Relaxed structures: amorphous Hf74La14Ti12 oxide

A learned potential made each cell by melting and quenching, and DFT then relaxed it at 0 K.

A cell of the glass, with its volume free (Hf25La4O64Ti4), relaxed in r2SCAN+rVV10:
97
Lattice="10.608 0 0 0 10.608 0 0 0 10.608" pbc="T T T"
O 7.86 7.997 0.171
O 5.287 8.581 0.236
O 9.814 10.141 0.258
O 3.758 1.394 0.423
O 0.102 4.981 0.394
Hf 1.004 8.932 0.44
Hf 5.394 0.016 0.489
Hf 7.296 3.975 0.508
Hf 4.151 3.43 0.562
Hf 10.413 1.396 0.925
O 6.227 2.134 1.015
O 8.768 2.648 1.212
O 2.861 4.9 1.385
O 1.3 0.034 1.543
O 5.56 4.763 1.452
O 10.204 7.603 1.506
O 8.258 5.419 1.696
La 3.844 7.122 1.728
O 1.275 2.501 1.833
O 6.904 10.319 1.839
Hf 1.03 4.439 2.086
Hf 2.845 1.115 2.231
O 4.317 10.298 2.246
O 1.995 8.204 2.265
Hf 7.521 1.51 2.503
O 9.346 0.519 2.553
O 3.942 2.844 2.604
La 7.693 8.271 2.6
Hf 0.474 7.493 3.438
O 7.029 3.357 3.475
O 10.081 3.952 3.523
Hf 5.108 4.347 3.46
O 1.41 5.753 3.547
O 5.563 8.37 3.579
Hf 8.384 5.037 3.724
O 9.205 6.849 3.891
O 0.378 9.4 4.05
O 6.344 0.958 4.105
O 6.536 5.798 4.115
O 3.887 5.77 4.202
Ti 9.737 0.243 4.285
O 3.018 0.601 4.251
Hf 4.928 10.155 4.265
O 1.841 3.397 4.734
O 8.407 9.694 4.736
O 8.787 1.832 4.774
O 4.874 3.215 5.094
O 0.586 0.975 5.213
Hf 10.449 3.092 5.435
Hf 6.792 2.376 5.53
Hf 2.237 5.394 5.501
O 1.326 7.392 5.491
Hf 1.759 9.702 5.491
O 3.661 9.08 5.582
Hf 3.171 2.156 5.721
La 5.374 7.141 5.697
O 8.365 4.103 5.897
O 4.873 1.006 6.152
O 6.011 9.448 6.18
O 0.387 4.989 6.292
O 8.801 7.727 6.611
Hf 7.966 9.566 6.719
O 3.693 6.073 6.948
O 2.57 0.5 7.026
O 7.422 1.095 7.018
O 3.001 3.695 6.989
O 0.681 9.234 7.086
O 0.298 2.374 7.257
O 6.173 3.367 7.308
Hf 10.594 7.252 7.284
Ti 4.44 10.221 7.346
O 6.292 5.995 7.671
Hf 7.884 4.778 7.826
Hf 4.525 4.52 8.12
Hf 0.668 0.47 8.204
O 4.408 8.468 8.168
O 9.308 10.346 8.163
O 1.598 6.446 8.276
O 7.218 8.726 8.436
O 9.588 5.672 8.472
Hf 6.719 1.831 8.738
O 5.063 0.497 8.845
La 0.914 4.044 8.756
Ti 3.157 7.219 8.803
O 8.147 3.251 9.185
O 10.174 7.992 9.428
O 3.135 3.88 9.483
Hf 6.233 7.385 9.475
O 1.657 10.026 9.504
O 4.494 6.154 9.56
O 0.39 1.851 9.729
O 5.641 3.533 9.687
Ti 8.571 9.526 9.715
O 7.463 5.675 9.874
O 7.33 0.312 9.967
O 2.521 7.687 10.429
Hf 9.368 6.458 10.547

A cell of the glass, with its volume free (Hf25La4O64Ti4), relaxed in r2SCAN+rVV10:
97
Lattice="10.7945 0 0 0 10.7945 0 0 0 10.7945" pbc="T T T"
O 9.686 10.177 0.14
O 10.622 7.439 0.253
O 4.337 6.465 0.37
La 7.26 0.055 0.605
O 7.794 7.758 0.677
O 5.24 9.427 0.937
Hf 1.076 10.522 0.92
O 9.33 4.747 1.058
O 2.411 8.862 1.123
O 7.785 2.67 1.252
O 4.039 2.419 1.407
Hf 4.226 0.337 1.509
Hf 0.253 5.775 1.47
Ti 9.36 8.377 1.467
O 6.46 5.396 1.716
O 10.532 1.119 1.924
Hf 5.89 3.356 1.917
Hf 9.642 2.949 2.183
O 0.873 3.789 2.242
O 2.268 0.777 2.258
O 5.95 1.033 2.405
O 0.096 9.366 2.367
O 8.253 9.593 2.554
O 1.649 6.576 2.743
O 9.71 6.989 2.671
Hf 2.578 2.819 2.775
Hf 2.921 8.165 2.898
O 3.986 4.24 3
O 3.994 10.042 3.317
O 4.524 7.203 3.394
Hf 9.75 10.741 3.425
O 8.609 1.618 3.513
La 7.653 5.934 3.613
O 6.667 3.662 3.68
O 9.214 4.14 3.809
Hf 4.047 5.601 4.435
La 6.25 10.501 4.426
O 0.553 0.516 4.541
O 3.036 2.046 4.597
O 2.046 8.775 4.553
Hf 2.572 10.749 4.737
Hf 7.973 2.879 4.998
La 0.29 7.145 4.976
O 5.891 5.671 5.111
O 2.134 5.591 5.272
O 8.718 10.435 5.257
O 6.313 1.773 5.533
O 8.639 7.151 5.733
O 4.285 0.099 5.842
O 9.737 2.311 6.009
O 4.046 4.1 6.045
O 10.583 9.081 6.182
Hf 4.462 2.079 6.313
O 10.228 5.181 6.283
Hf 10.592 0.388 6.435
O 7.606 4.323 6.509
O 4.083 6.783 6.549
O 6.573 9.207 6.541
O 1.791 0.007 6.698
Hf 8.641 8.922 6.739
Ti 10.581 3.624 7.042
Hf 5.657 4.963 7.003
Ti 2.522 5.62 7.045
Hf 8.61 5.838 7.522
O 6.667 6.644 7.526
O 1.279 6.839 7.46
Hf 5.239 8.137 7.518
O 5.624 3.062 7.844
O 1.529 4.068 7.768
O 9.26 10.551 7.926
O 0.313 1.79 8.06
O 3.499 1.725 8.152
O 9.415 7.595 8.281
O 3.786 9.35 8.419
O 9.644 4.13 8.531
O 4.012 5.309 8.549
Hf 2.434 0.087 8.615
Hf 0.48 7.755 9.143
O 0.869 9.664 9.278
Hf 9.899 0.821 9.524
O 7.752 5.486 9.494
O 5.64 7.898 9.494
O 8.116 1.676 9.604
Hf 4.742 2.654 9.616
Hf 1.095 3.233 9.661
O 2.437 7.285 9.713
Ti 3.131 5.598 10.137
O 1.218 1.217 10.222
O 3.004 3.594 10.222
Hf 8.299 3.636 10.274
Hf 3.916 8.643 10.41
O 5.412 1.049 10.482
O 1.155 5.179 10.494
O 6.042 3.886 10.559
O 3.139 10.624 10.566
O 10.159 2.744 10.65
Hf 6.493 6.417 10.781

A cell of the glass, with its volume free (Hf25La4O64Ti4), relaxed in r2SCAN+rVV10:
97
Lattice="10.7757 0 0 0 10.7757 0 0 0 10.7757" pbc="T T T"
Hf 3.484 0.85 0.337
Hf 3.171 8.337 0.304
O 0.933 3.59 0.456
O 6.414 9.272 0.636
O 8.257 3.389 0.684
O 10.09 1.675 0.817
O 0.958 9.171 0.848
O 3.195 2.988 0.946
O 4.779 7.181 1.005
O 5.212 1.335 1.235
O 1.968 6.82 1.243
O 9.507 7.903 1.217
O 1.653 0.834 1.332
Hf 8.208 5.302 1.412
O 6.044 4.905 1.494
O 3.467 9.894 1.688
O 7.852 0.393 1.887
Ti 6.206 10.577 1.859
Hf 4.74 3.347 2.233
Hf 8.725 2.122 2.322
Hf 1.432 2.759 2.252
O 9.884 5.664 2.588
Hf 5.393 6.583 2.8
O 7.46 6.836 2.755
Hf 1.614 9.792 2.771
O 3.976 5.114 3.03
Hf 2.212 6.242 3.136
Hf 9.39 7.549 3.176
O 3.631 7.733 3.242
O 3.137 2.374 3.318
O 10.454 2.648 3.273
O 8.196 3.941 3.282
O 1.291 4.508 3.409
O 5.903 2.458 3.538
O 0.711 7.985 3.479
O 0.038 10.754 3.468
O 5.922 10.038 3.602
O 8.607 9.128 4.167
O 8.319 1.5 4.334
Hf 10.064 4.435 4.267
O 2.605 9.899 4.559
O 5.561 7.419 4.715
La 4.263 0.961 4.766
Hf 9.526 0.063 5.013
O 9.871 6.511 5.024
Hf 7.083 3.011 5.156
O 2.291 6.692 5.167
Hf 3.702 8.262 5.249
Hf 6.854 9.034 5.198
O 6.117 4.829 5.367
Hf 0.615 7.643 5.717
O 8.781 4.042 5.838
O 0.431 3.687 6.009
O 5.04 9.677 6.07
O 5.421 2.299 6.17
O 10.663 9.444 6.157
O 7.297 7.421 6.444
O 7.921 10.3 6.392
Ti 5.89 6.197 6.47
O 10.438 1.118 6.561
O 2.467 1.397 6.558
O 4.248 7.008 6.898
O 2.304 8.724 6.938
O 7.833 2.132 7.039
Ti 1.805 3.131 7.035
Hf 1.299 10.611 7.118
Ti 9.562 2.85 7.201
O 0.564 6.598 7.373
O 2.967 4.391 7.681
La 8.894 6.374 7.891
Hf 2.459 6.718 8.143
O 6.28 5.542 8.211
Hf 8.11 0.273 8.326
La 5.496 2.846 8.342
O 9.334 4.207 8.433
La 5.165 9.368 8.396
O 0.935 2.963 8.614
O 7.386 8.968 8.728
O 6.301 0.707 8.863
O 1.007 0.058 9.012
O 9.367 1.779 8.953
O 3.495 1.956 9.374
O 4.196 7.337 9.419
O 9.762 7.781 9.42
O 1.646 5.579 9.646
O 1.773 7.994 9.567
Hf 2.507 3.764 9.882
O 3.657 10.002 9.947
O 4.482 4.391 9.998
O 9.038 10.308 10.144
Hf 9.941 3.344 10.224
Hf 5.511 6.015 10.221
O 7.433 6.536 10.598
Hf 8.126 8.541 10.559
Hf 0.09 0.014 10.727
Hf 0.329 6.994 10.703
O 9.796 5.367 10.766

A cell of the glass, with its volume free (Hf25La4O64Ti4), relaxed in r2SCAN+rVV10:
97
Lattice="10.5944 0 0 0 10.5944 0 0 0 10.5944" pbc="T T T"
Hf 0.139 4.932 0.613
Hf 2.263 7.432 0.725
O 4.81 9.624 0.652
O 2.951 1.265 0.786
O 9.094 3.661 0.776
O 4.856 3.962 0.767
O 2.191 4.247 0.771
O 9.942 9.134 0.9
O 6.294 7.24 1.098
Hf 8.261 7.748 1.242
O 10.303 1.444 1.463
La 5.391 1.23 1.7
O 7.781 1.528 1.735
O 0.697 6.593 1.763
O 7.458 9.461 1.78
O 3.666 6.708 2.018
O 2.471 9.042 1.994
O 7.138 4.332 2.23
Hf 3.604 4.697 2.212
Hf 8.993 10.588 2.307
Hf 4.952 8.476 2.522
La 1.747 1.562 2.726
O 10.553 4.112 2.659
Hf 8.681 3.081 2.752
O 3.765 2.778 2.998
O 8.768 6.648 2.958
O 5.036 10.268 3.273
O 0.144 10.014 3.48
Hf 0.172 5.878 3.633
Hf 6.978 5.623 3.729
Ti 1.914 8.99 3.694
O 2.201 5.113 3.827
O 4.929 5.096 3.826
O 6.358 7.622 3.759
O 6.24 2.275 3.942
O 9.181 1.537 4.15
O 8.064 10.039 4.151
O 3.663 8.049 4.283
O 2.51 10.477 4.384
O 8.333 4.2 4.458
O 1.206 7.451 4.58
Hf 4.53 2.988 4.897
Hf 3.326 6.199 5.134
Ti 9.833 10.454 5.137
Hf 7.105 1.069 5.264
O 2.656 2.38 5.344
Hf 7.471 8.377 5.294
O 9.964 5.865 5.429
O 9.565 8.594 5.514
O 6.98 6.073 5.754
O 6.233 9.804 5.779
O 4.379 4.571 6.133
O 0.478 0.396 6.239
La 3.996 9.838 6.172
O 5.289 1.601 6.315
Hf 8.95 4.314 6.422
Hf 0.308 7.474 6.544
O 7.609 2.656 6.606
O 8.506 0.166 6.672
O 1.93 6.003 6.687
O 4.448 7.077 6.816
Hf 1.6 1.882 6.887
O 0.145 3.445 6.854
O 1.941 8.493 7.086
Hf 5.759 5.515 7.341
O 7.659 8.145 7.313
O 2.852 0.585 7.736
O 10.12 5.975 7.808
O 7.81 5.022 7.959
Hf 6.283 1.95 8.215
Hf 1.262 4.782 8.224
Ti 8.126 9.829 8.215
Hf 3.061 7.334 8.328
O 9.991 8.526 8.397
O 2.242 2.99 8.464
O 5.504 3.829 8.6
O 4.23 9.114 8.575
O 6.526 10.517 8.635
O 3.334 5.233 8.676
Hf 8.484 6.862 8.678
O 6.269 6.562 9.02
O 9.113 0.173 9.506
O 4.639 1.637 9.491
O 7.762 2.448 9.474
O 0.898 0.683 9.614
O 0.067 3.714 9.553
Hf 3.052 0.129 9.686
Hf 3.724 3.52 9.733
O 1.272 6.267 9.763
O 7.771 8.465 9.843
Ti 0.049 9.616 9.818
Hf 5.658 8.397 9.904
O 1.882 8.932 9.913
Hf 9.662 2.044 10.194
O 3.921 7.235 10.171
La 7.006 4.554 10.514
O 9.011 6.191 10.572
